Relaxed structures: Pm-3m ZrRh3(100) on P-6m2 WC(10-10)

1 cell of ZrRh3(100) on 2 of WC(10-10), with [001] along [1-213]; the film is strained by +4.8% and +2.1% in the plane and −3.4% along its normal. The learned potential PET-MAD placed the film on the substrate, for up to three pairs of terminations. DFT then relaxed up to 6 Å on each side of the interface, with the rest of the substrate held and the rest of the film rigid, and the same atoms of each slab alone.

The interface (10 C, 9 Rh, 10 W and 3 Zr atoms), relaxed in r2SCAN+rVV10:
32
Lattice="2.8329 2.9049 0 -2.8329 2.9049 0 0 0 35.84" pbc="T T F"
W -0.002 2.905 6.997
W 2.83 2.905 6.997
C 1.413 1.452 7.723
C 1.413 4.357 7.723
W -0.001 1.452 9.428
W -0.002 4.357 9.428
C -1.421 2.905 10.284
C 1.411 2.905 10.284
W 0 0 11.958
W 0 2.905 11.958
C -1.416 1.453 12.797
C 1.416 1.453 12.797
W 0 1.452 14.471
W 0 4.357 14.474
C -1.416 2.905 15.312
C 1.416 2.905 15.312
W 0 2.922 16.986
W 0 5.793 16.986
C -1.369 4.357 17.775
C 1.369 4.357 17.775
Rh 0 4.357 19.435
Zr 0 1.452 19.648
Rh -1.416 2.905 21.379
Rh 1.417 2.905 21.379
Zr 0 1.453 23.292
Rh 0 4.357 23.303
Rh -1.417 2.905 25.16
Rh 1.417 2.905 25.16
Zr 0.002 1.455 27.056
Rh 0.001 4.356 27.084
Rh -1.416 2.901 28.808
Rh 1.422 2.903 28.807

The strained slab of Pm-3m ZrRh3(100) alone (9 Rh and 3 Zr atoms), relaxed in r2SCAN+rVV10:
12
Lattice="2.8329 2.9049 0 -2.8329 2.9049 0 0 0 22.4" pbc="T T F"
Rh 0.001 4.36 6.599
Zr 0.001 1.456 6.652
Rh -1.415 2.908 8.401
Rh 1.418 2.908 8.401
Zr 0.001 1.455 10.293
Rh 0.001 4.36 10.372
Rh -1.416 2.908 12.182
Rh 1.418 2.908 12.182
Zr 0.003 1.457 14.078
Rh 0.002 4.358 14.107
Rh -1.415 2.903 15.831
Rh 1.423 2.905 15.83

The interface (10 C, 9 Rh, 10 W and 3 Zr atoms), relaxed in r2SCAN+rVV10:
32
Lattice="2.8329 2.9049 0 -2.8329 2.9049 0 0 0 35.84" pbc="T T F"
W -0.002 2.905 6.993
W 2.83 2.905 6.993
C 1.413 1.452 7.72
C 1.413 4.357 7.72
W -0.001 1.452 9.424
W -0.002 4.357 9.424
C -1.421 2.905 10.28
C 1.411 2.905 10.28
W 0 0 11.954
W 0 2.905 11.954
C -1.416 1.453 12.793
C 1.416 1.453 12.793
W 0 1.452 14.468
W 0 4.357 14.468
C -1.416 2.905 15.316
C 1.417 2.905 15.321
W -2.832 2.905 16.99
W 0 2.905 16.99
C 1.417 1.472 17.793
C 1.417 4.338 17.793
Rh 0.001 1.453 19.36
Rh 0 4.357 19.36
Zr -1.417 2.905 21.341
Rh 1.417 2.905 21.322
Rh 0 1.453 23.205
Rh 0.001 4.357 23.205
Zr -1.418 2.906 25.077
Rh 1.419 2.904 25.098
Rh 0.001 1.452 27.006
Rh 0.002 4.359 27.008
Zr -1.415 2.906 28.762
Rh 1.421 2.905 28.835

The strained slab of Pm-3m ZrRh3(100) alone (9 Rh and 3 Zr atoms), relaxed in r2SCAN+rVV10:
12
Lattice="2.8329 2.9049 0 -2.8329 2.9049 0 0 0 22.4" pbc="T T F"
Rh 0.001 1.452 6.541
Rh 0.002 4.357 6.541
Zr -1.415 2.905 8.314
Rh 1.418 2.905 8.341
Rh 0.001 1.453 10.223
Rh 0.002 4.357 10.223
Zr -1.418 2.906 12.073
Rh 1.419 2.904 12.094
Rh 0.001 1.453 14.003
Rh 0.002 4.359 14.004
Zr -1.414 2.906 15.759
Rh 1.421 2.905 15.831
